Relaxed structures: AlBa on amorphous SiO2

The learned potential PET-MAD made the oxide and the electrode by melting and quenching. DFT then relaxed the atoms toward forces of 0.1 eV/Å.

A periodic stack of oxide and electrode (Al15Ba15O68Si34), relaxed in r2SCAN:
132
Lattice="10.5 0 0 0 10.5 0 0 0 25.0769" pbc="T T T"
O 2.125 3.558 0.034
O 5.504 10.404 -0.001
Si 5.809 1.5 0.064
O 4.407 2.264 0.189
Si 2.596 7.697 0.217
O 6.814 8.141 0.287
O 9.25 9.301 0.375
O 2.151 6.155 0.498
Si 5.382 8.889 0.562
O 8.779 3.559 0.658
Si 3.195 2.891 1.02
Si 8.197 8.339 1.121
O 6.83 1.832 1.279
O 2.168 8.729 1.39
O 8.992 6.944 1.454
O 2.434 1.728 1.839
Si 8.221 2.502 1.785
O 9.29 1.301 2.079
O 3.765 3.988 2.063
O 5.158 8.98 2.174
O 7.742 8.864 2.592
O 0.363 9.689 2.939
Si 9.201 6.451 2.962
Si 1.913 9.129 2.95
O 7.909 3.221 3.224
O 10.234 5.168 3.206
Si 10.069 0.57 3.309
Si 6.288 9.137 3.315
Si 2.255 1.496 3.43
O 2.73 10.418 3.623
Si 3.97 3.922 3.667
O 7.803 6.145 3.741
O 6.434 0.171 3.842
O 2.352 7.792 3.765
O 0.701 1.595 3.855
O 5.429 3.354 4.002
O 10.038 7.331 4.123
O 3.004 2.702 4.221
O 3.771 5.428 4.223
O 9.046 0.277 4.528
Si 6.927 3.26 4.531
O 5.944 8.237 4.595
Si 0.092 5.853 4.682
Si 2.886 6.67 4.85
Si 7.511 0.44 5.031
O 1.538 5.789 5.295
Si 7.919 5.861 5.359
O 7.242 1.97 5.479
O 7.104 4.492 5.58
O 9.466 5.405 5.773
O 3.444 7.323 6.159
O 7.329 9.81 6.175
O 7.535 7.122 6.279
Si 6.318 8.358 6.265
Ba 3.553 9.826 7.131
Ba 9.716 9.036 7.294
Ba 3.003 5.709 8.225
Ba 9.105 3.628 8.382
Al 1.113 1.086 8.875
Al 3.562 2.126 9.346
Al 5.593 3.649 9.573
Al 0.026 6.542 9.745
Al 1.473 8.982 9.691
Ba 6.865 6.845 9.831
Ba 6.84 0.533 10.616
Al 9.582 8.565 10.945
Al 2.862 0.36 11.182
Ba 1.261 3.709 11.269
Al 0.093 0.434 11.406
Al 4.474 5.228 11.472
Al 6.972 3.739 11.889
Al 4.421 2.51 12.093
Ba 2.591 7.798 12.506
Al 9.043 2.177 12.848
Al 4.603 0.042 13.228
Ba 9.557 5.617 13.412
Al 6.139 5.787 13.518
Ba 7.843 9.317 13.781
Al 3.572 4.623 13.851
Ba 1.652 1.523 14.47
Ba 6.152 2.528 15.065
Ba 4.6 7.966 15.682
Ba 8.282 7.404 18.055
O 3.763 0.327 18.392
Si 4.853 9.532 18.686
O 8.159 0.94 19.222
O 10.121 9.483 19.228
O 3.324 2.746 19.399
O 4.884 4.878 19.409
Ba 2.623 6.896 19.385
O 6.334 7.055 19.513
Si 3.183 1.145 19.639
O 5.904 10.496 19.674
O 1.641 0.702 19.841
O 5.982 2.634 19.784
Si 8.873 10.246 20.045
Si 6.774 1.271 20.057
Si 4.607 3.437 20.108
O 4.046 8.954 20.274
Si 5.718 5.933 20.387
Si 0.649 10.1 20.394
O 7.905 9.06 20.6
O 3.966 0.918 21.067
O 9.912 0.338 21.173
O 1.276 8.923 21.341
O 6.75 5.106 21.403
O 4.386 6.29 21.402
O 7.425 1.362 21.571
Si 4.335 9.898 21.579
O 4.251 3.709 21.68
Si 7.206 8.795 22.074
O 5.816 9.641 22.237
Si 4.106 5.1 22.522
O 6.804 7.315 22.517
O 3.227 9.754 22.795
Si 6.783 5.756 22.922
Si 1.712 9.208 22.92
Si 7.874 1.906 23.028
O 8.789 3.246 23.043
O 8.475 9.105 23.021
O 2.628 5.213 23.169
O 5.344 5.293 23.579
O 0.502 10.074 23.582
O 6.464 2.094 23.794
O 7.994 5.444 23.946
O 1.81 7.928 23.885
O 8.766 0.932 23.965
Si 9.424 9.974 23.981
O 0.096 4.895 24.235
Si 9.084 4.271 24.282
Si 1.706 4.987 24.511
O 4.187 7.977 25.043

A periodic stack of oxide and electrode (Al15Ba15O68Si34), relaxed in r2SCAN:
132
Lattice="10.5 0 0 0 10.5 0 0 0 25.6519" pbc="T T T"
O 7.503 7.615 0.005
O 4.134 0.575 0.457
O 1.734 6.283 0.513
O 3.056 3.962 0.976
O 5.652 8.981 1.167
Si 7.036 8.19 1.458
O 10.358 8.015 1.569
Si 4.651 10.138 1.658
Si 0.878 6.778 1.824
O 8.135 9.279 1.946
O 3.304 9.448 2.234
O 2.021 1.767 2.296
O 0.092 5.417 2.267
O 10.354 0.099 2.416
Si 2.918 3.142 2.381
O 6.848 6.979 2.498
Si 9.631 9.134 2.531
O 5.475 0.528 2.734
O 4.303 7.138 3.025
O 1.798 7.363 3.03
Si 0.62 1.373 3.067
O 10.321 2.821 3.086
O 4.34 2.851 3.069
Si 3.157 8.214 3.276
O 2.101 4.111 3.419
Si 0.469 4.295 3.369
Si 5.749 6.78 3.719
Si 5.196 1.683 3.832
O 9.54 8.593 4.059
O 6.555 2.319 4.444
O 5.624 5.375 4.397
O 0.884 0.937 4.606
O 5.991 8.028 4.735
O 3.174 8.914 4.742
O 0.137 4.925 4.797
O 4.197 1.008 4.947
O 8.045 4.564 5.314
Si 7.154 3.217 5.716
Si 9.252 8.49 5.664
Si 3.714 10.124 5.698
Si 9.443 5.206 5.835
Ba 3.917 4.679 5.923
Si 0.801 0.388 6.124
O 9.366 6.851 6.084
O 7.809 9.005 6.182
O 10.416 9.499 6.304
Si 6.209 8.294 6.363
O 8.29 2.279 6.495
O 2.364 0.046 6.564
O 5.017 9.632 6.559
O 5.938 3.461 6.716
O 0.202 1.549 7.118
O 9.842 4.342 7.173
Si 9.474 2.707 7.632
Ba 6.215 1.125 8.327
Ba 7.668 6.134 8.572
Ba 0.323 10.33 9.581
Al 8.578 2.944 9.974
Ba 4.219 8.015 10.196
Ba 1.477 4.196 10.417
Al 7.787 8.989 10.463
Al 9.798 7.393 11.212
Al 3.108 0.89 11.443
Al 8.105 0.867 11.468
Al 8.55 5.086 11.536
Ba 5.562 3.64 11.72
Al 5.62 0.186 11.908
Al 1.722 7.507 12.346
Al 9.548 2.761 12.573
Al 0.046 5.469 13.223
Al 2.822 5.382 13.303
Ba 6.871 7.587 13.429
Al 3.833 9.518 13.375
Ba 0.453 10.227 13.407
Al 4.065 1.569 13.884
Al 8.211 4.432 14.198
Al 2.975 7.571 14.813
Ba 7.429 1.137 14.866
Ba 1.283 3.046 15.219
Ba 5.012 4.662 15.804
Ba 10.422 6.948 16.211
Ba 3.623 10.265 16.818
O 1.555 1.364 17.356
Si 1.37 1.742 18.866
Si 0.05 4.631 18.894
O 0.378 2.983 19.299
O 8.847 4.455 19.364
O 2.831 2.136 19.488
O 5.335 1.039 19.639
O 0.721 0.489 19.775
O 6.368 5.882 19.77
O 0.508 8.198 19.918
O 4.853 3.731 20.14
Si 4.254 2.24 20.164
Si 7.907 5.456 20.221
O 0.542 5.512 20.329
O 8.782 6.768 20.579
Si 0.698 9.645 20.668
Ba 8.856 2.025 20.764
Si 10.412 6.919 20.793
Si 5.686 4.883 20.913
Si 5.321 0.394 21.171
O 7.231 4.442 21.415
O 4.658 9.442 21.414
O 2.011 9.584 21.62
O 9.808 9.789 21.577
O 4.267 1.58 21.677
O 6.739 0.568 21.994
O 4.753 5.474 22.072
O 0.069 7.448 22.361
Si 3.367 9.156 22.399
O 3.346 7.59 22.791
Si 9.652 8.721 22.851
O 0.278 1.845 23.123
O 8.2 8.08 23.138
Si 4.348 6.427 23.331
Si 6.783 0.61 23.661
O 3.586 10.042 23.731
O 5.732 7.129 23.808
O 8.287 1.178 24.002
O 5.486 1.463 24.125
O 10.089 9.736 24.077
Si 9.896 0.862 24.194
Si 6.976 8.077 24.212
O 6.53 9.639 24.244
O 2.782 1.937 24.333
Si 1.246 2.424 24.405
Si 3.995 0.885 24.546
O 3.592 5.535 24.468
O 1.34 4.026 24.679
O 0.242 1.551 25.434
Si 2.44 4.972 25.489

A periodic stack of oxide and electrode (Al15Ba15O68Si34), relaxed in r2SCAN:
132
Lattice="10.5 0 0 0 10.5 0 0 0 25.594" pbc="T T T"
O 10.44 1.872 0.183
O 0.676 5.314 0.333
Si 0.705 9.348 0.253
Si 10.073 6.504 0.445
O 0.342 7.88 0.758
O 3.121 4.381 0.922
Si 3.309 2.752 0.964
O 5.575 8.411 1.145
O 0.922 10.325 1.514
Si 0.601 1.414 1.612
O 4.681 2.215 1.627
O 8.995 6.36 1.633
O 2.018 2.178 1.767
O 6.416 0.153 2.26
Si 6.156 9.05 2.522
Si 5.55 1.461 2.777
O 10.033 1.643 2.8
O 7.553 8.25 2.954
Si 8.672 7.036 3.067
O 6.467 2.596 3.501
O 5.031 8.854 3.701
O 4.593 0.85 3.893
O 7.956 5.836 3.914
O 10.047 7.325 3.882
O 9.758 3.693 4.319
Si 9.785 2.05 4.357
Si 4.377 10.003 4.778
Si 8.76 4.818 4.918
O 8.308 1.671 5.027
Si 6.933 2.633 5.069
O 2.745 10.193 5.089
O 0.518 1.387 5.169
O 1.623 6.005 5.244
O 2.985 2.364 5.32
Si 0.236 6.902 5.361
O 7.5 4.072 5.602
Si 2.05 1.087 5.688
O 9.607 5.748 5.929
O 5.641 2.421 6.047
Ba 6.168 7.235 6.021
O 3.976 4.642 6.07
O 5.226 9.791 6.106
O 3.783 7.255 6.222
Si 2.902 5.92 6.326
Si 4.037 3.018 6.431
O 0.297 8.098 6.353
O 2.044 0.941 7.305
O 2.314 5.834 7.828
Ba 2.119 8.787 7.859
Ba 5.99 0.422 8.296
Si 2.88 2.192 8.377
Ba 0.13 4.764 8.457
Al 7.761 6.626 9.72
Ba 4.152 5.66 9.805
Al 3.636 1.389 10.627
Al 3.859 9.136 10.913
Al 9.928 6.938 11.146
Al 6.446 8.323 11.186
Ba 9.584 10.218 11.384
Ba 7.255 3.443 11.669
Al 1.869 7.452 11.654
Al 5.851 0.233 11.976
Ba 1.531 3.945 12.676
Al 7.863 6.706 12.806
Ba 3.03 0.633 13.868
Ba 4.519 7.025 13.876
Al 7.291 9.185 13.88
Al 5.073 3.72 14.251
Al 6.42 1.272 14.37
Al 9.011 0.64 14.738
Ba 0.033 7.782 14.656
Ba 8.308 3.936 15.717
Al 2.936 3.898 15.952
O 9.066 0.863 16.646
Al 5.307 5.003 16.636
Al 4.986 2.28 16.73
Ba 5.482 8.915 16.965
Ba 1.376 1.031 17.1
Si 8.8 0.93 18.209
O 9.359 2.467 18.582
O 7.341 0.767 18.859
O 9.9 10.322 18.866
Si 5.737 1.354 18.958
O 10.12 7.503 19.134
O 0.083 4.763 19.326
O 5.039 10.321 19.363
Ba 3.832 4.332 19.469
Si 9.762 3.408 19.817
Si 9.966 8.999 19.83
Si 0.147 6.241 20.034
O 5.677 2.119 20.541
O 1.69 6.618 20.482
O 8.516 8.99 20.513
O 3.416 8.638 20.623
O 8.515 3.948 20.737
O 0.185 2.492 20.803
Si 4.677 9.643 20.788
O 0.757 9.053 20.855
Si 2.025 8.067 21.215
O 5.972 8.795 21.309
O 9.769 6.128 21.403
O 4.294 0.328 21.844
Si 7.515 9.051 21.755
Si 5.043 1.776 22
Si 8.964 4.851 22.029
Si 0.203 2.531 22.43
O 4.067 3.024 22.428
O 7.633 10.493 22.465
O 2.226 7.808 22.802
O 8.012 7.96 22.806
O 1.71 2.348 22.896
O 10.004 3.933 22.885
O 7.745 5.373 22.949
O 9.96 1.309 23.143
O 5.952 1.668 23.341
Si 2.94 3.06 23.613
Si 6.984 0.544 23.847
Si 7.883 6.746 23.831
O 2.476 4.559 23.998
O 4.409 8.373 24.246
Si 2.842 8.046 24.287
Si 9.624 0.988 24.688
O 9.259 6.591 24.653
O 6.442 9.786 24.685
O 8.046 1.262 24.826
O 6.623 7.067 24.783
O 3.339 2.288 24.984
O 2.051 9.283 24.956
O 9.975 9.927 24.956
Si 5.756 8.403 25.132
O 2.731 6.762 25.259
Si 2.237 5.251 25.458

A periodic stack of oxide and electrode (Al15Ba15O68Si34), relaxed in r2SCAN:
132
Lattice="10.5 0 0 0 10.5 0 0 0 24.6403" pbc="T T T"
Si 1.628 2.503 0.103
O 3.511 8.992 0.306
Si 7.553 4.329 0.449
O 6.23 5.267 0.491
O 0.311 3.185 0.783
Si 4.729 5.675 0.949
O 8.89 5.084 0.973
O 2.853 2.547 1.141
O 8.21 9.077 1.164
O 7.368 3.06 1.443
Si 10.256 4.476 1.57
O 0.893 5.626 1.576
O 4.646 7.106 1.723
Si 3.599 8.341 1.81
O 4.217 4.595 2.027
Si 3.801 3.069 2.327
O 2.141 7.826 2.285
O 5.143 2.155 2.377
O 9.973 7.614 2.545
Si 9.092 8.982 2.516
Si 0.903 6.869 2.614
Si 6.644 2.589 2.798
O 10.098 10.216 2.758
O 4.057 9.437 2.907
O 9.99 4.135 3.161
O 7.55 1.437 3.529
O 8.008 9.079 3.73
O 3.057 3.071 3.761
O 6.514 3.789 3.915
O 1.279 1.203 3.984
O 1.071 6.091 4.076
O 7.437 6.537 4.102
Si 0.263 10.453 4.243
Si 4.505 9.682 4.442
Si 0.154 4.783 4.481
Si 7.161 8.075 4.634
O 5.093 0.676 4.664
Si 2.016 2.385 4.79
O 5.639 8.55 4.788
Si 8.178 1.322 5.029
O 0.69 9.14 4.982
O 9.597 0.646 5.209
O 1.001 3.634 5.266
Si 6.855 3.666 5.494
O 9.555 5.43 5.527
O 8.268 2.854 5.609
Si 8.084 6.14 5.571
O 3.353 9.618 5.576
O 7.172 0.568 6.099
Si 5.623 1.123 6.144
O 2.683 1.757 6.109
O 7.892 7.696 6.112
O 5.707 2.768 6.22
O 7.048 5.078 6.25
Ba 1.95 7.527 6.486
Si 2.986 0.248 6.895
O 4.639 0.619 7.297
Ba 9.517 10.042 8.072
Ba 10.324 4.05 8.278
Ba 4.682 3.63 8.752
Al 0.323 7.218 9.728
Al 3.005 6.631 9.81
Ba 6.655 7.248 10.029
Al 7.642 3.221 10.252
Al 7.324 0.52 10.534
Ba 2.822 10.326 10.453
Al 9.859 1.796 10.975
Al 5.295 2.061 11.69
Al 1.711 7.496 11.97
Al 6.13 4.512 12.093
Ba 2.493 3.813 12.208
Ba 9.479 5.215 12.465
Al 7.844 2.116 12.748
Ba 9.414 9.354 12.918
Al 6.223 10.362 12.895
Al 2.153 9.554 13.683
Al 3.967 0.877 13.82
Ba 4.71 7.372 13.83
Al 1.184 6.907 14.531
Ba 0.96 1.832 15.413
Ba 5.916 3.399 15.357
Al 2.693 4.897 15.426
Al 1.688 8.87 16.171
O 7.157 5.13 17.155
Ba 9.51 6.216 17.153
Si 3.674 5.236 17.753
O 1.503 2.494 18.018
O 4.957 4.003 18.224
Ba 3.279 0.913 18.446
Si 6.519 4.493 18.467
O 7.481 3.144 18.799
O 2.156 4.957 18.793
Si 1.19 3.664 19.041
O 10.035 4.007 19.004
O 9.572 1.467 19.55
Si 8.891 2.932 19.588
Ba 2.599 7.532 19.634
O 8.575 7.191 19.717
O 1.469 0.023 19.846
O 6.561 5.491 19.789
Si 10.048 8 19.965
Si 0.011 0.373 20.38
O 9.581 9.522 20.471
O 1.418 3.248 20.644
Si 7.434 6.533 20.649
O 8.501 3.254 21.127
O 6.534 7.771 21.25
O 0.131 7.328 21.449
O 0.131 0.988 21.93
O 8.102 5.769 21.912
O 2.352 5.287 21.966
Si 1.337 3.995 22.067
Si 8.726 4.323 22.291
O 10.334 4.441 22.502
O 4.89 9.597 22.468
O 3.264 7.602 22.594
Si 6.263 8.637 22.574
Si 0.294 7.788 22.981
O 1.025 9.245 23.037
Si 2.638 6.238 23.238
O 7.446 9.501 23.189
Si 0.415 0.223 23.312
O 1.973 3.233 23.345
Si 4.172 8.566 23.536
O 7.911 3.821 23.602
O 1.213 6.73 23.813
O 5.583 7.737 23.778
O 9.403 7.912 23.796
O 9.545 0.064 24.155
O 1.406 0.971 24.338
Si 8.629 9.258 24.254
O 3.656 5.673 24.352

A periodic stack of oxide and electrode (Al15Ba15O68Si34), relaxed in r2SCAN:
132
Lattice="10.5 0 0 0 10.5 0 0 0 25.0763" pbc="T T T"
Si 0.917 5.541 0.189
O 1.498 1.25 0.359
Si 0.588 2.615 0.394
O 7.426 9.532 0.54
O 4.652 7.764 0.592
O 1.198 4.055 0.794
O 1.043 9.184 0.815
Si 5.73 4.659 1.155
O 4.228 5.273 1.269
O 6.945 5.804 1.307
O 0.517 6.611 1.369
O 9.889 2.402 1.493
Si 4.11 6.828 1.778
Si 1.193 7.985 1.884
Si 7.714 9.649 2.115
O 2.701 7.496 2.263
O 9.281 10.081 2.313
O 6.225 3.975 2.609
O 6.768 0.327 2.725
Si 7.421 5.162 2.746
O 8.902 4.527 2.771
Si 9.662 3.116 2.918
O 7.408 8.326 3.043
O 4.953 6.689 3.155
O 0.629 8.6 3.333
Si 10.347 10.047 3.518
O 1.011 0.712 3.628
O 0.623 3.33 3.627
O 5.12 8.992 3.705
O 4.493 1.021 3.925
O 8.827 2.139 3.921
Si 6.143 7.583 3.914
Si 5.719 10.466 3.896
O 7.205 6.108 4.029
Si 1.193 2.109 4.521
O 9.468 10.248 4.908
O 2.69 2.486 5.03
Si 9.154 1.341 5.306
Ba 2.989 8.281 5.302
Si 3.856 1.355 5.389
Ba 5.148 4.667 5.448
O 6.41 10.437 5.379
O 5.767 7.421 5.531
O 0.146 1.889 5.788
O 3.118 0.192 6.147
O 5.155 2.009 6.229
O 7.996 1.627 6.366
Si 6.48 0.988 6.634
Ba 8.943 7.326 6.565
Si 5.695 7.348 7.383
Al 1.645 5.988 7.941
O 6.367 0.529 8.125
Ba 1.641 1.178 8.18
Al 6.839 5.418 8.422
Al 3.56 8.083 8.577
Al 4.221 5.539 8.766
Al 0.91 8.441 9.04
Ba 5.545 2.321 9.77
Al 2.396 4.092 10.031
Ba 6.574 8.947 10.045
Ba 9.559 5.403 10.453
Al 3.087 9.679 10.525
Al 2.423 6.735 10.571
Ba 0.154 10.423 12.032
Ba 5.112 5.282 12.064
Al 3.01 8.182 12.835
Al 7.62 1.73 13.017
Ba 4.341 0.772 13.355
Al 7.972 4.127 13.671
Al 7.811 6.755 13.715
Al 5.525 8.123 13.843
Al 7.565 9.742 13.948
Ba 0.731 5.235 14.061
Al 9.734 8.323 14.461
Ba 9.346 1.485 16.142
Ba 2.362 8.538 16.123
Ba 5.714 4.446 16.254
Si 0.377 4.045 17.298
Ba 7.786 7.827 17.387
O 1.292 2.712 17.919
O 1.033 5.514 17.929
O 7.21 5.235 18.009
O 9.375 3.698 18.091
O 2.127 0.236 18.935
Si 8.109 4.303 18.965
O 2.128 7.836 18.996
Si 1.354 1.746 19.234
Si 1.668 6.207 19.264
Si 9.624 10.269 19.295
O 8.974 7.411 19.38
O 10.361 1.294 19.636
O 7.095 3.139 19.6
O 2.944 5.236 19.68
Si 1.806 9.322 19.781
O 0.26 9.338 20.161
O 8.752 4.953 20.297
O 8.289 10.212 20.315
O 2.128 2.683 20.362
O 0.596 6.166 20.449
Si 9.465 6.408 20.478
O 4.628 3.303 20.564
Si 3.126 3.938 20.686
Si 6.168 2.852 20.909
O 2.747 9.432 21.101
O 6.415 1.282 21.317
Si 7.799 0.456 21.635
O 9.15 6.791 22.023
O 8.986 1.482 22.11
O 2.837 4.613 22.171
O 6.523 3.678 22.256
O 2.18 7.307 22.436
Si 2.564 8.886 22.605
Si 2.909 5.976 23.042
O 7.636 9.996 22.953
O 4.459 6.367 23.332
O 3.954 8.959 23.438
O 1.508 9.811 23.428
Si 8.987 6.357 23.541
Si 9.271 1.736 23.662
Si 7.086 3.823 23.748
O 6.39 7.969 23.74
O 7.829 5.252 23.788
O 0.002 2.75 23.963
Si 4.86 7.766 24.051
Si 7.643 8.892 24.136
O 7.955 2.519 24.223
O 10.283 5.612 24.156
O 8.838 7.803 24.298
O 9.798 0.344 24.43
O 2.303 5.904 24.547
Si 0.84 10.378 24.786
O 5.882 3.85 24.864

A periodic stack of oxide and electrode (Al15Ba15O68Si34), relaxed in r2SCAN:
132
Lattice="10.5 0 0 0 10.5 0 0 0 24.1176" pbc="T T T"
Si 6.23 5.347 0.479
Si 3.387 6.237 0.634
O 8.54 2.867 0.65
O 5.017 10.037 0.842
O 2.513 4.877 0.877
Si 3.684 0.473 1.025
O 7.564 10.312 0.984
O 4.883 5.917 1.091
Si 10.393 7.516 1.125
O 0.219 5.929 1.219
O 8.777 7.626 1.222
O 2.455 9.987 1.387
O 0.457 3.227 1.521
Si 1.141 4.705 1.723
O 7.342 5.316 1.665
O 2.903 7.365 1.668
Si 9.473 2.69 1.95
O 3.75 1.566 2.251
Si 7.963 6.682 2.265
O 0.639 8.368 2.322
Si 2.25 8.678 2.294
Si 7.858 0.388 2.465
O 9.36 1.112 2.466
O 6.892 1.653 2.76
O 6.726 7.496 2.922
O 8.928 3.67 3.121
O 1.373 4.806 3.327
O 9.097 6.418 3.384
O 5.185 3.521 3.454
Si 4.012 2.34 3.661
O 2.885 9.038 3.742
O 7.598 9.824 3.7
Si 6.325 2.461 4.03
Si 6.845 8.428 4.233
O 2.626 2.759 4.402
O 5.095 1.516 4.673
Si 8.986 3.664 4.739
Si 1.46 3.908 4.675
O 5.354 8.597 4.879
O 0.028 3.094 4.997
Si 9.168 6.633 4.984
O 7.557 2.824 5.077
Si 3.687 8.567 5.14
O 7.935 7.72 5.271
O 3.007 7.101 5.417
O 8.84 5.096 5.506
O 0.129 7.115 5.49
Ba 0.726 10.046 5.49
O 1.732 4.893 5.907
O 3.227 9.599 6.261
Si 1.701 6.54 6.367
Ba 6.936 0.65 7.312
Al 9.979 10.4 8.617
Ba 3.034 9.348 8.997
Ba 10.192 6.968 9.214
Ba 0.928 2.967 9.528
Al 8.188 9.283 10.164
Al 5.949 0.037 10.379
Al 8.455 1.445 10.472
Al 0.137 10.292 11.243
Ba 6.11 7.072 11.43
Ba 5.395 3.014 11.612
Al 2.501 1.129 11.813
Al 9.138 5.517 12.076
Al 9.17 8.201 12.526
Al 4.511 10.032 12.49
Ba 2.212 5.903 12.649
Al 7.506 0.059 12.673
Ba 10.023 2.539 13.454
Al 7.525 4.683 14.012
Ba 1.643 9.395 14.192
Al 4.791 8.274 14.576
Al 5.111 5.538 14.738
Al 9.774 6.503 14.654
Al 7.242 7.251 14.655
Ba 5.391 1.889 15.286
Ba 8.597 9.822 16.219
Ba 2.188 5.871 16.691
Ba 7.908 5.188 17.425
O 6.717 0.852 17.569
Ba 5.066 9.043 17.949
O 8.984 1.875 18.51
Si 7.366 1.511 18.869
O 1.342 1.963 18.905
O 6.413 6.954 19.041
Si 7.977 7.974 18.968
O 6.631 2.991 19.144
O 3.996 2.627 19.171
O 1.133 5.888 19.367
Si 10.286 2.102 19.457
Si 2.609 2.246 19.931
Si 5.256 3.339 19.95
O 10.16 3.665 20
O 5.051 4.945 19.954
O 7.335 0.752 20.297
O 5.21 9.756 20.274
Si 0.91 4.601 20.447
Si 5.968 6.222 20.412
O 7.697 8.697 20.487
O 10.233 0.996 20.611
O 2.163 3.619 20.706
Si 1.224 6.938 20.7
O 2.769 7.38 20.721
Si 6.643 9.867 20.919
O 2.929 1.071 20.98
O 7.293 5.577 21.116
O 0.389 8.251 21.112
O 5.225 2.807 21.487
O 5.188 7.184 21.453
O 0.813 5.663 21.685
Si 3.755 7.731 21.968
Si 10.342 0.718 22.185
O 7.668 2.706 22.278
Si 2.832 0.251 22.377
O 8.9 7.304 22.39
O 3.524 9.282 22.391
Si 8.051 5.986 22.49
Si 9.984 8.451 22.468
O 9.379 9.962 22.544
O 1.253 0.108 22.624
O 6.582 9.837 22.598
Si 6.144 2.757 22.811
O 10.137 2.177 22.876
O 9.012 4.754 22.982
Si 8.893 3.157 23.214
O 3.334 6.8 23.241
O 6.877 6.361 23.534
O 3.355 1.097 23.672
O 5.965 1.526 23.8
O 5.89 4.011 23.785
O 0.355 8.136 23.82
Si 6.318 10.475 24.048

A periodic stack of oxide and electrode (Al15Ba15O68Si34), relaxed in r2SCAN:
132
Lattice="10.5 0 0 0 10.5 0 0 0 26.3076" pbc="T T T"
O 2.386 6.964 0.014
O 6.928 7.131 0.2
O 5.453 4.906 0.494
Si 3.455 8.021 0.622
Si 5.275 3.345 0.884
O 6.772 2.738 1.05
O 9.432 3.47 1.065
Si 0.301 4.361 1.144
Si 5.944 6.296 1.172
O 7.435 9.568 1.168
O 4.631 7.217 1.394
O 1.633 3.5 1.463
O 2.777 9.041 1.665
Si 8.189 2.768 1.853
O 2.534 1.148 2.059
O 4.251 3.207 2.139
O 8.615 1.238 2.152
O 0.084 5.471 2.304
Si 2.705 2.721 2.396
O 6.793 5.936 2.509
Si 7.992 10.283 2.5
Si 2.505 10.192 2.765
O 9.088 9.297 3.133
O 7.872 3.582 3.22
O 1.075 9.928 3.451
O 6.794 10.492 3.574
Si 7.455 5.067 3.716
O 2.388 3.025 3.943
Si 10.415 5.913 3.856
O 3.622 10.208 3.928
O 0.275 7.474 4.005
Si 10.386 9.033 4.055
O 8.835 5.73 4.27
O 4.72 7.116 4.417
O 0.972 5.091 4.768
O 6.289 4.943 4.852
Si 2.175 4.064 5.171
Si 6.656 10.466 5.186
Si 4.942 5.726 5.304
O 3.613 4.842 5.376
Si 3.783 0.044 5.512
O 5.285 0.714 5.632
O 10.057 9.437 5.584
Si 5.054 8.032 5.743
O 6.459 8.881 5.671
O 7.984 0.543 5.89
O 2.599 0.868 6.147
O 3.903 9.052 6.213
O 10.484 1.43 6.391
Si 9.481 0.164 6.503
O 1.803 3.291 6.519
O 5.268 6.67 6.671
Si 1.507 1.745 7.127
O 9.277 10.207 8.033
Ba 7.45 8.336 8.41
Ba 9.17 2.041 9.608
Ba 0.927 9.47 9.704
Ba 3.737 2.531 10.768
Ba 9.171 6.57 11.782
Ba 3.329 6.835 11.956
Ba 6.172 9.616 12.734
Al 2.014 0.263 12.754
Al 9.622 0.027 12.995
Al 6.25 6.143 13.517
Al 0.86 8.517 13.531
Ba 7.06 2.76 13.641
Ba 0.745 3.419 13.666
Al 3.903 1.614 14.093
Al 3.925 4.515 14.431
Al 3.254 9.272 14.643
Al 8.998 8.411 14.671
Al 8.469 5.639 14.886
Al 4.455 7.067 15.291
Al 8.21 0.205 15.582
Al 5.376 0.35 15.957
Al 6.032 5.124 16.077
Ba 0.968 6.712 16.332
Ba 1.049 0.425 16.447
Al 4.431 2.898 16.551
Al 4.01 8.862 17.19
Ba 7.504 7.918 17.595
Ba 8.405 3.648 17.738
O 9.298 6.067 18.525
Ba 3.838 5.742 18.716
Si 0.747 8.704 19.236
Ba 4.79 0.856 19.388
O 0.922 1.886 19.897
Si 10.1 6.042 19.888
O 0.863 7.097 19.921
O 0.308 4.531 20.027
O 1.912 9.85 20.018
O 9.896 9.108 20.249
Si 0.213 3.105 20.738
Si 1.532 0.667 20.837
O 9.155 2.655 20.82
O 9.051 6.153 21.175
O 6.607 2.297 21.344
O 2.824 1.456 21.539
O 8.324 0.173 21.598
Si 8.145 1.749 21.705
O 3.797 6.676 21.724
Si 9.692 9.775 21.686
O 6.605 7.137 21.879
O 0.431 0.307 21.981
O 3.382 4.119 22.099
O 0.943 3.148 22.204
Si 7.867 6.14 22.262
O 7.129 4.706 22.432
Si 2.501 2.786 22.478
Si 5.14 7.217 22.571
Si 6.714 3.205 22.77
Si 3.5 5.529 22.923
O 9.558 8.809 22.95
O 8.053 2.36 23.233
O 4.864 8.692 23.151
O 5.436 3.019 23.696
O 4.891 6.006 23.69
O 8.48 6.58 23.7
O 2.895 2.406 23.994
O 2.305 5.575 24.004
Si 9.48 7.773 24.175
O 4.699 0.525 24.268
Si 4.399 2.076 24.521
O 0.456 7.248 24.516
Si 5.016 9.477 24.565
O 6.536 9.328 25.054
Si 1.444 6.212 25.245
O 8.926 8.479 25.52
O 4.025 8.88 25.678
O 4.526 2.49 26.05
O 0.579 5.084 26.022
Si 7.459 8.622 26.175
